Relaxed structures: LiSrIn3P4

In LiSrIn3P4, a fraction x of the In atoms was replaced by Al. Every composition used one cell of 9 atoms with 3 of these sites, and the atoms and the lattice relaxed.

LiSrIn3P4 (P-43m), relaxed in PBE+D3 (CP2K):
{"group": "P-43m", "cell": {"a": 6.204}, "sites": [["In", "3c", 0, 0.5, 0.5], ["Li", "1b", 0.5, 0.5, 0.5], ["P", "4e", 0.2673, 0.2673, 0.2673], ["Sr", "1a", 0, 0, 0]]}

LiSrAlIn2P4 (P-42m), relaxed in PBE+D3 (CP2K):
{"group": "P-42m", "cell": {"a": 6.209, "c": 5.827}, "sites": [["Al", "1d", 0.5, 0.5, 0], ["In", "2f", 0, 0.5, 0.5], ["Li", "1b", 0.5, 0.5, 0.5], ["P", "4n", 0.2783, 0.2783, 0.2488], ["Sr", "1a", 0, 0, 0]]}

LiSrAl2InP4 (P-42m), relaxed in PBE+D3 (CP2K):
{"group": "P-42m", "cell": {"a": 5.844, "c": 6.218}, "sites": [["Al", "2f", 0, 0.5, 0.5], ["In", "1d", 0.5, 0.5, 0], ["Li", "1b", 0.5, 0.5, 0.5], ["P", "4n", 0.2605, 0.2605, 0.7102], ["Sr", "1a", 0, 0, 0]]}

LiSrAl3P4 (P-43m), relaxed in PBE+D3 (CP2K):
{"group": "P-43m", "cell": {"a": 5.866}, "sites": [["Al", "3c", 0, 0.5, 0.5], ["Li", "1b", 0.5, 0.5, 0.5], ["P", "4e", 0.2728, 0.2728, 0.2728], ["Sr", "1a", 0, 0, 0]]}
